Relaxed structures from a DFT study of Sb on Si's site at the 30° Shockley partial in Si (Fd-3m)

They can include metastable forms and reference structures, such as a clean host or a free molecule. Learned potentials proposed many of the starting structures, and made any amorphous part.

The defect in the dipole's cell (SbSi575), relaxed in r2SCAN:
576
Lattice="20.5541 -18.8822 0.9265 19.5229 18.8822 -0.7957 0 0 15.3992" pbc="T T T"
Si 11.991 9.025 -0.321
Si 27.566 9.826 -0.265
Si 16.499 5.885 -0.155
Si 25.379 6.672 -0.181
Si 25.361 9.021 -0.187
Si 14.232 9.802 -0.205
Si 14.268 12.171 -0.184
Si 21.015 2.74 -0.052
Si 16.55 3.529 -0.088
Si 23.222 3.532 -0.079
Si 23.169 5.884 -0.131
Si 18.724 6.665 -0.128
Si 18.707 9.022 -0.142
Si 20.93 9.805 -0.138
Si 20.941 12.162 -0.107
Si 16.509 12.946 -0.118
Si 23.161 12.948 -0.132
Si 23.197 15.304 -0.064
Si 16.569 15.304 -0.043
Si 18.81 16.108 -0.017
Si 12.382 -0.413 0.144
Si 18.914 -0.399 0.081
Si 14.554 0.387 0.071
Si 21.117 0.387 0.058
Si 25.746 -2.742 0.248
Si 12.426 -2.78 0.27
Si 28.06 -6.685 0.399
Si 10.29 -6.034 0.438
Si 10.287 -3.726 0.439
Si 30.114 -3.519 0.405
Si 30.299 -5.887 0.496
Si 8.049 -6.725 0.556
Si 5.881 -2.774 0.673
Sb 32.577 -2.716 0.823
Si 5.955 -0.394 0.852
Si 3.791 0.409 0.943
Si 39.556 -0.407 1.069
Si 37.367 0.403 1.122
Si 4.067 2.763 1.166
Si 6.336 3.528 1.247
Si 32.837 -0.179 1.306
Si 6.379 5.892 1.322
Si 33.115 3.616 1.436
Si 33.134 5.955 1.481
Si 8.629 6.644 1.52
Si 28.697 6.721 1.607
Si 28.687 9.058 1.631
Si 10.876 9.832 1.578
Si 9.189 -0.625 1.72
Si 10.952 2.692 1.681
Si 30.895 2.907 1.655
Si 13.136 5.876 1.679
Si 26.501 5.899 1.733
Si 15.358 9.025 1.733
Si 24.253 9.799 1.748
Si 24.344 2.746 1.845
Si 13.175 3.514 1.762
Si 26.542 3.547 1.782
Si 19.841 5.88 1.805
Si 15.367 6.663 1.754
Si 22.057 6.664 1.795
Si 22.037 9.016 1.784
Si 17.59 9.805 1.78
Si 24.255 12.148 1.774
Si 17.612 12.164 1.812
Si 19.84 12.952 1.828
Si 28.818 -0.373 1.929
Si 24.472 0.394 1.934
Si 17.678 2.742 1.859
Si 19.895 3.526 1.863
Si 19.893 15.309 1.902
Si 22.117 16.107 1.884
Si 15.599 -0.402 2.043
Si 22.268 -0.4 1.974
Si 11.249 0.366 2.041
Si 17.803 0.39 2.003
Si 17.967 -16.109 2.097
Si 20.194 -15.318 2.081
Si 20.177 -3.536 2.115
Si 15.728 -2.755 2.132
Si 22.392 -2.752 2.119
Si 20.242 -12.96 2.154
Si 15.824 -12.153 2.207
Si 22.472 -12.179 2.171
Si 15.824 -9.805 2.233
Si 22.487 -9.82 2.2
Si 18.04 -9.025 2.196
Si 24.719 -9.044 2.248
Si 18.017 -6.673 2.184
Si 24.704 -6.682 2.225
Si 13.573 -5.906 2.246
Si 20.234 -5.89 2.173
Si 13.53 -3.553 2.196
Si 26.87 -3.53 2.223
Si 11.387 -9.063 2.35
Si 26.935 -5.894 2.303
Si 9.173 -2.885 2.331
Si 29.085 -2.699 2.32
Si 30.854 0.656 2.285
Si 29.199 -9.857 2.403
Si 11.377 -6.725 2.374
Si 31.442 -6.666 2.468
Si 6.944 -5.956 2.501
Si 6.964 -3.618 2.548
Si 33.706 -5.945 2.671
Si 7.259 0.364 2.701
Si 36.067 -2.765 2.835
Si 33.842 -3.601 2.895
Si 2.72 -0.407 2.862
Si 0.53 0.4 2.915
Si 36.303 -0.407 3.046
Si 34.151 0.421 3.175
Si 7.481 2.704 3.155
Si 34.207 2.798 3.322
Si 32.026 6.722 3.426
Si 9.751 3.43 3.538
Si 9.754 5.821 3.478
Si 29.783 6.039 3.547
Si 11.991 9.024 3.533
Si 29.782 3.733 3.551
Si 11.989 6.644 3.577
Si 27.581 9.811 3.584
Si 14.318 2.733 3.727
Si 27.647 2.775 3.708
Si 16.494 5.881 3.696
Si 23.179 5.883 3.717
Si 18.719 6.663 3.722
Si 25.389 6.676 3.667
Si 18.706 9.02 3.707
Si 25.367 9.025 3.661
Si 14.233 9.798 3.652
Si 20.93 9.806 3.711
Si 14.262 12.164 3.687
Si 20.947 12.163 3.741
Si 16.501 12.948 3.741
Si 23.169 12.95 3.715
Si 27.69 0.406 3.834
Si 21.023 2.742 3.796
Si 16.543 3.523 3.764
Si 23.23 3.53 3.769
Si 16.575 15.308 3.838
Si 23.219 15.308 3.781
Si 18.808 16.107 3.847
Si 18.955 -0.397 3.919
Si 25.517 -0.396 3.906
Si 21.158 0.389 3.897
Si 21.279 -16.114 3.999
Si 16.894 -15.302 4.049
Si 23.522 -15.322 4.024
Si 19.057 -2.75 4.03
Si 14.442 0.384 3.951
Si 23.578 -12.963 4.099
Si 16.922 -12.947 4.115
Si 19.142 -12.168 4.088
Si 19.148 -9.812 4.118
Si 21.372 -9.033 4.122
Si 21.35 -6.677 4.107
Si 16.905 -5.892 4.109
Si 23.575 -5.898 4.135
Si 16.85 -3.54 4.056
Si 23.513 -3.543 4.068
Si 12.419 -2.776 4.127
Si 25.728 -2.743 4.112
Si 12.23 -0.431 4.05
Si 25.821 -12.19 4.164
Si 12.509 -9.829 4.246
Si 25.844 -9.823 4.186
Si 14.715 -9.027 4.167
Si 14.695 -6.679 4.16
Si 28.084 -9.043 4.301
Si 28.086 -6.664 4.251
Si 10.246 -5.914 4.295
Si 10.228 -3.553 4.303
Si 30.338 -3.461 4.284
Si 8.047 -6.725 4.408
Si 30.325 -5.847 4.353
Si 5.921 -2.793 4.515
Si 6.135 -0.431 4.639
Si 32.615 -2.723 4.698
Si 3.928 0.391 4.747
Si 30.925 0.625 4.732
Si 32.978 -0.39 5.04
Si 39.501 -0.406 4.962
Si 37.31 0.402 5.032
Si 4.087 2.755 5.005
Si 6.35 3.518 5.08
Si 6.388 5.886 5.163
Si 33.13 3.628 5.265
Si 33.14 5.963 5.33
Si 30.929 2.879 5.378
Si 8.634 6.643 5.364
Si 10.874 9.837 5.429
Si 10.924 2.677 5.546
Si 13.127 5.864 5.532
Si 28.691 6.729 5.51
Si 28.686 9.064 5.507
Si 13.159 3.497 5.616
Si 26.535 3.55 5.634
Si 26.496 5.902 5.59
Si 15.361 6.653 5.607
Si 22.059 6.664 5.64
Si 15.359 9.014 5.585
Si 22.037 9.015 5.631
Si 17.59 9.8 5.63
Si 24.252 9.797 5.597
Si 24.252 12.145 5.628
Si 28.975 -0.355 5.688
Si 17.683 2.742 5.705
Si 24.338 2.748 5.704
Si 19.898 3.527 5.71
Si 19.843 5.88 5.652
Si 17.616 12.159 5.66
Si 19.845 12.95 5.675
Si 19.907 15.307 5.75
Si 22.132 16.107 5.727
Si 15.632 -0.403 5.848
Si 17.828 0.391 5.824
Si 24.44 0.395 5.828
Si 20.188 -15.316 5.939
Si 22.245 -0.401 5.852
Si 17.96 -16.11 5.96
Si 20.239 -12.958 6.007
Si 22.469 -12.173 6.024
Si 18.041 -9.024 6.048
Si 18.015 -6.672 6.038
Si 20.232 -5.891 6.026
Si 13.536 -3.557 6.045
Si 20.172 -3.537 5.969
Si 15.733 -2.756 5.973
Si 22.386 -2.753 5.974
Si 11.094 0.346 5.991
Si 15.828 -12.149 6.054
Si 15.825 -9.802 6.083
Si 22.489 -9.814 6.051
Si 24.723 -9.035 6.099
Si 24.714 -6.672 6.073
Si 13.578 -5.908 6.089
Si 26.948 -5.88 6.148
Si 26.912 -3.513 6.06
Si 29.148 -2.686 6.129
Si 11.387 -9.065 6.176
Si 11.38 -6.729 6.175
Si 29.201 -9.857 6.251
Si 31.444 -6.663 6.317
Si 9.147 -2.873 6.308
Si 6.938 -5.959 6.355
Si 6.947 -3.623 6.427
Si 33.689 -5.903 6.52
Si 33.736 -3.534 6.62
Si 35.998 -2.761 6.681
Si 2.783 -0.405 6.66
Si 0.591 0.4 6.726
Si 7.094 0.393 6.654
Si 36.154 -0.397 6.937
Si 9.145 -0.621 6.965
Si 7.452 2.722 7.024
Si 33.947 0.428 7.051
Si 34.16 2.79 7.17
Si 9.747 5.827 7.331
Si 32.027 6.723 7.276
Si 9.736 3.439 7.394
Si 29.844 3.552 7.382
Si 29.828 5.912 7.387
Si 11.985 6.645 7.428
Si 11.992 9.024 7.379
Si 27.565 9.827 7.436
Si 16.501 5.881 7.544
Si 25.378 6.673 7.519
Si 25.361 9.021 7.512
Si 14.232 9.804 7.493
Si 14.26 12.172 7.515
Si 27.839 0.424 7.628
Si 14.331 2.733 7.573
Si 21.015 2.741 7.647
Si 27.654 2.769 7.551
Si 16.551 3.526 7.612
Si 23.221 3.533 7.621
Si 23.169 5.884 7.568
Si 18.724 6.664 7.572
Si 18.708 9.02 7.557
Si 20.931 9.804 7.562
Si 20.943 12.16 7.593
Si 23.162 12.948 7.567
Si 16.502 12.951 7.581
Si 23.202 15.303 7.636
Si 25.628 -0.394 7.725
Si 16.565 15.311 7.657
Si 18.807 16.107 7.683
Si 21.294 -16.114 7.843
Si 12.382 -0.413 7.844
Si 18.913 -0.399 7.78
Si 14.554 0.387 7.77
Si 21.117 0.388 7.757
Si 16.864 -15.313 7.902
Si 23.534 -15.324 7.865
Si 23.585 -12.964 7.942
Si 19.134 -12.172 7.94
Si 16.84 -3.538 7.908
Si 23.529 -3.536 7.912
Si 19.046 -2.751 7.881
Si 25.755 -2.743 7.948
Si 16.911 -12.956 7.966
Si 25.827 -12.195 8.008
Si 19.148 -9.815 7.968
Si 25.846 -9.826 8.032
Si 14.708 -9.031 8.018
Si 21.372 -9.032 7.973
Si 14.684 -6.682 8.012
Si 21.355 -6.675 7.956
Si 16.895 -5.891 7.961
Si 23.581 -5.894 7.982
Si 12.426 -2.78 7.97
Si 12.493 -9.814 8.098
Si 28.084 -9.043 8.148
Si 28.085 -6.663 8.1
Si 10.289 -6.034 8.137
Si 10.287 -3.726 8.139
Si 30.323 -3.446 8.135
Si 30.319 -5.837 8.2
Si 8.049 -6.724 8.257
Si 5.884 -2.774 8.373
Si 32.592 -2.711 8.525
Si 5.956 -0.394 8.552
Si 3.792 0.409 8.643
Si 39.554 -0.407 8.769
Si 37.363 0.4 8.822
Si 4.069 2.763 8.865
Si 6.337 3.528 8.946
Si 32.817 -0.372 8.984
Si 6.379 5.892 9.021
Si 33.112 3.613 9.135
Si 33.133 5.952 9.181
Si 8.629 6.645 9.218
Si 28.696 6.721 9.308
Si 28.687 9.058 9.332
Si 10.875 9.835 9.276
Si 9.189 -0.625 9.42
Si 10.951 2.691 9.38
Si 30.903 2.879 9.351
Si 13.136 5.875 9.377
Si 26.501 5.9 9.432
Si 15.361 9.019 9.426
Si 24.253 9.799 9.447
Si 24.343 2.747 9.544
Si 13.175 3.513 9.461
Si 26.541 3.548 9.48
Si 19.841 5.879 9.505
Si 15.368 6.659 9.452
Si 22.057 6.664 9.495
Si 22.037 9.016 9.484
Si 17.59 9.805 9.478
Si 24.256 12.148 9.474
Si 17.611 12.164 9.506
Si 19.84 12.951 9.526
Si 28.824 -0.375 9.634
Si 24.471 0.394 9.631
Si 17.678 2.741 9.559
Si 19.894 3.526 9.563
Si 19.898 15.308 9.596
Si 22.121 16.107 9.582
Si 15.598 -0.402 9.743
Si 22.267 -0.4 9.673
Si 11.25 0.366 9.741
Si 17.803 0.39 9.703
Si 17.967 -16.113 9.797
Si 20.193 -15.318 9.781
Si 20.174 -3.537 9.812
Si 15.727 -2.755 9.832
Si 22.389 -2.753 9.813
Si 20.242 -12.961 9.853
Si 15.822 -12.155 9.906
Si 22.472 -12.179 9.87
Si 15.823 -9.806 9.932
Si 22.488 -9.82 9.899
Si 18.039 -9.026 9.895
Si 24.72 -9.042 9.946
Si 18.016 -6.673 9.883
Si 24.707 -6.681 9.922
Si 13.572 -5.905 9.946
Si 20.233 -5.891 9.872
Si 13.529 -3.553 9.896
Si 26.895 -3.529 9.913
Si 26.937 -5.891 9.997
Si 9.174 -2.885 10.031
Si 29.117 -2.702 9.987
Si 30.884 0.618 9.957
Si 29.2 -9.856 10.1
Si 11.386 -9.061 10.05
Si 11.376 -6.724 10.074
Si 31.448 -6.666 10.155
Si 6.944 -5.956 10.201
Si 6.965 -3.618 10.249
Si 33.696 -5.91 10.353
Si 33.749 -3.544 10.414
Si 7.26 0.364 10.4
Si 36.016 -2.771 10.512
Si 2.72 -0.407 10.561
Si 0.53 0.4 10.612
Si 36.288 -0.416 10.739
Si 34.124 0.388 10.831
Si 7.481 2.704 10.854
Si 34.199 2.77 11.008
Si 32.025 6.722 11.123
Si 9.751 3.429 11.237
Si 29.787 3.719 11.242
Si 9.754 5.82 11.176
Si 29.785 6.028 11.243
Si 11.991 9.022 11.227
Si 11.988 6.643 11.276
Si 14.234 9.795 11.339
Si 27.581 9.812 11.284
Si 14.318 2.733 11.427
Si 27.645 2.775 11.406
Si 16.493 5.881 11.395
Si 23.179 5.883 11.417
Si 18.719 6.663 11.422
Si 25.389 6.676 11.366
Si 18.706 9.021 11.405
Si 25.367 9.025 11.361
Si 20.93 9.806 11.411
Si 14.263 12.159 11.35
Si 20.947 12.163 11.439
Si 16.5 12.948 11.434
Si 23.169 12.95 11.415
Si 27.683 0.409 11.525
Si 21.023 2.742 11.496
Si 16.543 3.523 11.464
Si 23.23 3.53 11.468
Si 16.57 15.309 11.499
Si 23.219 15.308 11.48
Si 18.805 16.107 11.533
Si 18.955 -0.397 11.619
Si 25.514 -0.396 11.603
Si 21.158 0.389 11.596
Si 21.28 -16.115 11.697
Si 16.884 -15.311 11.745
Si 23.522 -15.322 11.723
Si 19.057 -2.75 11.729
Si 14.442 0.384 11.651
Si 16.919 -12.955 11.813
Si 23.578 -12.964 11.798
Si 19.139 -12.172 11.787
Si 19.146 -9.815 11.817
Si 21.37 -9.035 11.821
Si 21.348 -6.679 11.805
Si 16.905 -5.892 11.809
Si 23.573 -5.9 11.83
Si 16.85 -3.54 11.756
Si 23.51 -3.544 11.759
Si 12.419 -2.776 11.827
Si 25.724 -2.744 11.79
Si 12.23 -0.43 11.75
Si 25.821 -12.191 11.863
Si 12.508 -9.83 11.945
Si 25.843 -9.824 11.884
Si 14.714 -9.027 11.867
Si 14.695 -6.679 11.859
Si 28.084 -6.667 11.946
Si 28.083 -9.045 11.997
Si 10.246 -5.914 11.995
Si 30.322 -5.85 12.038
Si 10.228 -3.553 12.004
Si 30.331 -3.464 11.968
Si 8.047 -6.724 12.108
Si 5.921 -2.793 12.216
Si 32.615 -2.723 12.312
Si 6.135 -0.431 12.339
Si 3.928 0.391 12.447
Si 30.923 0.613 12.412
Si 32.975 -0.398 12.723
Si 39.497 -0.407 12.657
Si 37.305 0.4 12.718
Si 4.086 2.754 12.705
Si 6.35 3.517 12.779
Si 33.127 3.623 12.948
Si 6.387 5.884 12.862
Si 33.138 5.959 13.023
Si 30.929 2.866 13.072
Si 8.633 6.641 13.063
Si 10.874 9.831 13.126
Si 10.924 2.678 13.246
Si 13.126 5.865 13.231
Si 28.693 6.725 13.204
Si 28.687 9.061 13.205
Si 13.159 3.498 13.316
Si 26.535 3.55 13.331
Si 26.496 5.902 13.289
Si 15.36 6.656 13.305
Si 22.059 6.664 13.34
Si 15.357 9.019 13.279
Si 22.036 9.016 13.331
Si 17.59 9.801 13.328
Si 24.251 9.797 13.297
Si 24.251 12.145 13.328
Si 28.967 -0.347 13.38
Si 17.683 2.743 13.405
Si 24.338 2.748 13.402
Si 19.898 3.527 13.409
Si 19.843 5.881 13.352
Si 17.616 12.16 13.353
Si 19.844 12.95 13.373
Si 19.9 15.307 13.442
Si 22.128 16.107 13.425
Si 15.633 -0.403 13.548
Si 17.828 0.391 13.524
Si 24.437 0.395 13.526
Si 20.187 -15.317 13.636
Si 22.243 -0.402 13.551
Si 17.958 -16.112 13.654
Si 20.237 -12.96 13.706
Si 22.468 -12.176 13.723
Si 22.486 -9.817 13.75
Si 18.04 -9.025 13.747
Si 18.015 -6.673 13.737
Si 20.232 -5.892 13.725
Si 13.537 -3.557 13.745
Si 20.173 -3.538 13.667
Si 26.875 -3.523 13.745
Si 15.734 -2.756 13.673
Si 22.387 -2.754 13.67
Si 11.094 0.347 13.691
Si 15.827 -12.151 13.751
Si 15.824 -9.803 13.782
Si 24.719 -9.04 13.797
Si 24.707 -6.677 13.771
Si 13.578 -5.909 13.788
Si 26.94 -5.889 13.84
Si 29.094 -2.687 13.777
Si 29.199 -9.86 13.948
Si 11.388 -9.066 13.875
Si 11.381 -6.73 13.875
Si 31.437 -6.67 14.001
Si 9.146 -2.873 14.009
Si 6.937 -5.959 14.055
Si 6.946 -3.622 14.127
Si 33.819 -3.599 14.14
Si 33.697 -5.951 14.198
Si 36.036 -2.76 14.361
Si 2.782 -0.406 14.358
Si 0.589 0.399 14.422
Si 7.094 0.393 14.354
Si 36.161 -0.394 14.633
Si 9.145 -0.621 14.664
Si 33.962 0.453 14.716
Si 7.451 2.722 14.724
Si 34.166 2.811 14.859
Si 9.746 5.827 15.031
Si 32.028 6.72 14.972
Si 9.736 3.439 15.094
Si 29.842 3.552 15.073
Si 29.828 5.913 15.084
Si 11.985 6.645 15.128
Si 27.653 2.771 15.25
Si 27.835 0.425 15.323
Si 14.331 2.733 15.273
Si 25.624 -0.394 15.423
Si 21.292 -16.116 15.541
Si 16.871 -15.306 15.598
Si 23.532 -15.326 15.564
Si 23.581 -12.968 15.642
Si 19.136 -12.17 15.639
Si 16.842 -3.538 15.608
Si 23.523 -3.537 15.612
Si 19.049 -2.751 15.581
Si 16.913 -12.951 15.664
Si 25.824 -12.201 15.708
Si 19.148 -9.814 15.667
Si 25.838 -9.834 15.732
Si 14.709 -9.032 15.717
Si 21.372 -9.032 15.672
Si 14.685 -6.682 15.712
Si 21.355 -6.675 15.655
Si 16.895 -5.892 15.661
Si 23.581 -5.894 15.682
Si 12.494 -9.816 15.796
Si 28.076 -9.06 15.848
